Relaxed surfaces of La2Cr2Si3Co12 (R-3m)

Miller indices refer to the conventional cell with roughly a = 8.4 Å, c = 12.1 Å. A slab's termination, or an adsorbate's site, needn't be the most stable one. Unless it was free, the lattice is the bulk crystal's, which may come from another functional.

A (10-11) slab (48 Co, 8 Cr, 8 La and 12 Si atoms, net moment 71.2 μB), relaxed in r2SCAN:
76
Lattice="8.442 0 0 0 9.3935 0 0 0 28.1396" pbc="T T F"
Si 4.221 5.126 7.917
La 4.221 2.042 8.308
La 0 6.743 8.389
Co 2.104 4.415 8.852
Co 6.338 4.415 8.852
Co 2.133 9.095 8.918
Co 6.309 9.095 8.918
Co 1.176 2.005 9.118
Co 7.266 2.005 9.118
Co 3.018 6.724 9.119
Co 5.424 6.724 9.119
Co 0 3.986 9.891
Co 4.221 8.659 9.949
Cr 0 9.328 10.224
Cr 4.221 4.592 10.384
Co 2.637 0.91 10.856
Co 5.805 0.91 10.856
Si 2.085 3.23 10.916
Si 6.357 3.23 10.916
Co 1.62 5.599 10.86
Co 6.822 5.599 10.86
Si 2.136 7.921 10.946
Si 6.306 7.921 10.946
Cr 0 1.837 11.486
Cr 4.221 6.527 11.514
Co 4.221 2.51 11.827
Co 0 7.236 11.819
Co 1.219 9.235 12.649
Co 7.223 9.235 12.649
Co 2.977 4.482 12.704
Co 5.465 4.482 12.704
Co 2.111 2.071 13.05
Co 6.331 2.071 13.05
La 0 4.429 13.135
Co 2.113 6.763 13.059
Co 6.329 6.763 13.059
La 4.221 9.092 13.17
Si 0 1.367 14.065
Si 4.221 6.039 14.074
La 4.221 2.977 15.005
La 0 7.708 14.969
Co 2.108 0.643 15.081
Co 6.334 0.643 15.081
Co 2.11 5.335 15.09
Co 6.332 5.335 15.09
Co 1.244 2.924 15.435
Co 7.198 2.924 15.435
Co 3.002 7.565 15.491
Co 5.44 7.565 15.491
Co 4.221 0.171 16.321
Co 0 4.896 16.313
Cr 0 0.88 16.626
Cr 4.221 5.57 16.654
Si 2.136 4.177 17.224
Si 6.306 4.177 17.224
Si 2.085 8.879 17.193
Si 6.357 8.879 17.193
Co 2.601 1.807 17.279
Co 5.841 1.807 17.279
Co 1.584 6.496 17.284
Co 6.858 6.496 17.284
Cr 0 2.815 17.756
Cr 4.221 7.472 17.916
Co 4.221 3.42 18.249
Co 0 8.141 18.191
Co 1.203 0.683 19.021
Co 7.239 0.683 19.021
Co 3.045 5.402 19.022
Co 5.397 5.402 19.022
Co 2.088 7.705 19.221
Co 6.354 7.705 19.221
Co 2.117 2.992 19.288
Co 6.325 2.992 19.288
La 4.221 0.663 19.75
La 0 5.365 19.831
Si 0 2.28 20.223

A (10-11) slab (24 Co, 4 Cr, 4 La and 6 Si atoms, net moment 35.9 μB), relaxed in r2SCAN with the first 13 atoms held:
38
Lattice="6.3148 0 0 -0.6718 6.2789 0 0 0 27.1609" pbc="T T F"
Cr 5.026 1.158 11.448
Co 0.938 4.832 11.911
Co 0.962 0.779 12.755
Co 4.971 5.239 12.755
Co -0.155 2.954 13.079
La 3.013 2.967 13.091
Co 2.689 6.119 13.079
Si 5.307 0.906 14.07
La 0.614 5.123 15.049
Co 0.938 1.972 15.061
Co 3.782 5.136 15.061
Co 3.337 1.033 15.385
Co 4.971 2.851 15.385
Si 6.048 0.24 7.922
La 1.364 4.45 8.316
Co 1.645 1.355 8.849
Co 4.471 4.499 8.849
Co 4.047 0.393 9.109
Co 5.682 2.213 9.109
Co 3.404 2.616 9.869
Cr -0.541 6.162 10.352
Si 2.505 0.586 10.943
Co 1.028 2.516 10.886
Si 5.327 3.726 10.943
Co 3.251 4.989 10.886
Co 2.694 3.254 16.286
Cr 5.655 0.593 16.639
Si 1.784 1.219 17.179
Si 4.621 4.375 17.179
Co 0.379 3.135 17.253
Co 2.566 5.568 17.253
Cr 4.245 1.86 17.859
Co 0.261 5.441 18.185
Co 0.24 1.358 18.993
Co 4.318 5.896 18.993
Co 2.621 0.405 19.209
Co 5.519 3.629 19.209
La 2.363 3.551 19.677

A (01-12) slab (36 Co, 6 Cr, 6 La and 9 Si atoms, net moment 52.3 μB), relaxed in r2SCAN with the first 19 atoms held:
57
Lattice="6.3148 0 0 0 8.442 0 0 0 28.735" pbc="T T F"
Co 0.517 0 12.468
La 3.685 0 12.486
Co 4.009 2.999 12.596
Co 4.009 5.443 12.596
Co 1.61 2.128 13.073
Co 1.61 6.314 13.073
Cr 6.259 4.221 13.194
Co 5.643 1.776 13.942
Si 2.486 4.221 13.942
Co 5.643 6.666 13.942
Cr 5.026 4.221 14.691
Co 3.361 2.128 14.811
Co 3.361 6.314 14.811
Co 0.962 2.999 15.289
Co 0.962 5.443 15.289
La 1.286 0 15.398
Co 4.454 0 15.416
Si 5.307 2.11 16.267
Si 5.307 6.331 16.267
La 4.384 4.221 7.477
Co 4.653 1.231 8.042
Co 4.653 7.211 8.042
Co 1.085 4.221 8.081
Cr 0.783 0 8.23
Co 2.288 2.1 8.493
Co 2.288 6.342 8.493
Co 0.002 2.436 9.164
Co 0.002 6.006 9.164
Si 3.136 0 9.338
Cr 5.656 0 10.118
Co 4.067 2.155 10.11
Co 4.067 6.287 10.11
Co 1.6 1.226 10.631
Co 1.6 7.216 10.631
La 1.951 4.221 10.723
Co 5.112 4.221 10.702
Si 5.978 2.124 11.614
Si 5.978 6.318 11.614
Co 6.197 4.221 17.142
La 3.024 4.221 17.211
Co 3.255 1.249 17.271
Co 3.255 7.193 17.271
Cr 5.545 0 17.797
Co 0.906 2.137 17.798
Co 0.906 6.305 17.798
Si 1.728 0 18.637
Co 4.97 2.443 18.56
Co 4.97 5.999 18.56
Co 2.646 2.108 19.454
Co 2.646 6.334 19.454
Cr 4.096 0 19.73
Co 0.211 1.236 19.894
Co 0.211 7.206 19.894
Co 3.691 4.221 20.082
La 0.74 4.221 20.611
Si 4.586 2.266 20.824
Si 4.586 6.176 20.824

A (11-20) slab (36 Co, 6 Cr, 6 La and 9 Si atoms, net moment 56.2 μB), relaxed in r2SCAN with the first 19 atoms held:
57
Lattice="6.3148 0 0 1.3437 9.2969 0 0 0 27.0805" pbc="T T F"
Co 1.189 1.474 12.041
La 4.357 1.456 12.041
Cr 6.37 3.9 12.041
Si 3.829 4.648 12.041
Cr 1.288 5.397 12.041
La 3.302 7.841 12.041
Co 6.47 7.823 12.041
Co 2.306 3.302 13.263
Co 5.352 5.995 13.263
Co 0 0 13.817
Co 4.705 3.779 14.134
Co 2.954 5.517 14.134
Co 2.282 0.869 14.169
Si 0.336 2.324 14.151
Si 1.008 6.973 14.151
Co 5.377 8.428 14.169
Co 0.672 4.648 14.486
Co 4.681 1.346 15.04
Co 2.978 7.951 15.04
La 2.609 3.07 7.62
La 5.049 6.227 7.62
Si 3.157 0 7.881
Cr 0.626 0.68 8.04
Co 5.859 3.179 8.021
Co 1.8 6.118 8.021
Cr 7.033 8.616 8.04
Co 4.678 1.416 8.975
Co 2.981 7.881 8.975
Co 0.672 4.648 9.516
Co 4.682 3.81 9.914
Co 2.977 5.487 9.914
Co 2.299 0.883 9.96
Si 0.336 2.324 10.016
Si 1.008 6.973 10.016
Co 5.359 8.414 9.96
Co 0 0 10.344
Co 2.333 3.297 10.753
Co 5.326 6 10.753
Cr 0.674 0.806 16.236
Co 5.812 3.138 16.249
Co 1.847 6.158 16.249
Cr 6.984 8.49 16.236
Si 3.157 0 16.277
La 2.591 3.257 16.273
La 5.068 6.04 16.273
Co 4.597 1.455 17.66
Co 3.062 7.842 17.66
Co 2.317 0.863 18.318
Co 0.672 4.648 18.303
Co 5.342 8.434 18.318
Si 0.434 2.322 18.374
Co 4.779 3.785 18.373
Co 2.88 5.512 18.373
Si 7.225 6.975 18.374
Co 0 0 18.479
Co 2.649 3.147 19.058
Co 5.009 6.15 19.058

A (11-23) slab (48 Co, 8 Cr, 8 La and 12 Si atoms, net moment 72.1 μB), relaxed in r2SCAN with the first 29 atoms held:
76
Lattice="6.3148 0 0 -0.6718 13.4892 0 0 0 27.7375" pbc="T T F"
Cr -0.055 5.306 11.712
Co 1.61 3.3 12.32
La 1.286 10.029 12.326
Co 4.454 10.035 12.343
Si 2.486 5.564 12.414
Si 5.307 12.309 12.414
Co 0.517 1.094 12.485
La 3.685 1.1 12.502
Co 3.361 7.829 12.509
Cr 5.026 5.822 13.117
Co 5.643 3.269 13.257
Co 0.962 7.176 13.257
Co 3.337 11.812 13.638
Co 0.938 12.794 13.786
Si 5.307 8.346 13.869
Co 3.361 3.899 13.951
Co 0.962 4.881 14.099
Co 3.337 9.517 14.481
Co 4.971 13.424 14.481
Cr 5.588 10.871 14.621
La 1.286 2.104 15.236
Co 0.938 8.864 15.229
Co 4.454 2.11 15.252
Si 5.307 4.384 15.323
Si 1.814 11.129 15.323
Co -0.155 6.658 15.394
La 3.013 6.664 15.411
Co 2.689 13.393 15.418
Cr 4.354 11.387 16.026
Co 4.645 0.743 7.987
Co 2.267 1.578 8.076
Cr 0.151 13.044 8.518
Co -0.027 2.254 8.722
Co 4.07 11.901 8.766
La 1.968 4.653 9.072
La 3.666 8.846 9.225
Co 5.084 4.452 9.495
Si -0.325 6.663 9.515
Co 1.628 11.187 9.496
Co 4.042 2.332 9.57
Si 2.513 13.465 9.575
Co 0.461 8.991 9.779
Cr 5.694 0.283 10.276
Co 5.687 11.093 10.26
Co 1.758 1.768 10.356
Co 3.98 6.277 10.731
Co 1.611 7.228 10.878
Si 6.004 2.802 10.969
Co 3.419 11.73 11.002
Co 0.941 12.827 11.163
Co 3.891 3.871 11.481
Co 5.568 7.947 11.504
Co 5.059 8.701 16.256
Co 0.401 12.82 16.259
Co 3.306 3.882 16.581
Si 5.271 0.409 16.769
Co 0.893 4.958 16.758
Co 2.69 9.462 16.852
Co 0.32 10.403 17
Co 4.951 5.529 17.342
Co 3.185 1.45 17.383
Cr 5.548 2.914 17.479
Co 3.779 7.796 18.096
Co 0.897 0.866 18.168
Si 1.728 3.251 18.188
Si 4.631 10.018 18.227
Co 5.517 12.224 18.235
Co 2.64 5.533 18.288
La 0.691 7.846 18.602
La 2.324 12.032 18.654
Co 4.964 0.915 19.019
Co 0.179 4.789 19.033
Cr 4.093 3.601 19.243
Si 4.568 6.109 19.531
Co 2.668 1.598 19.644
Co 0.29 2.433 19.761
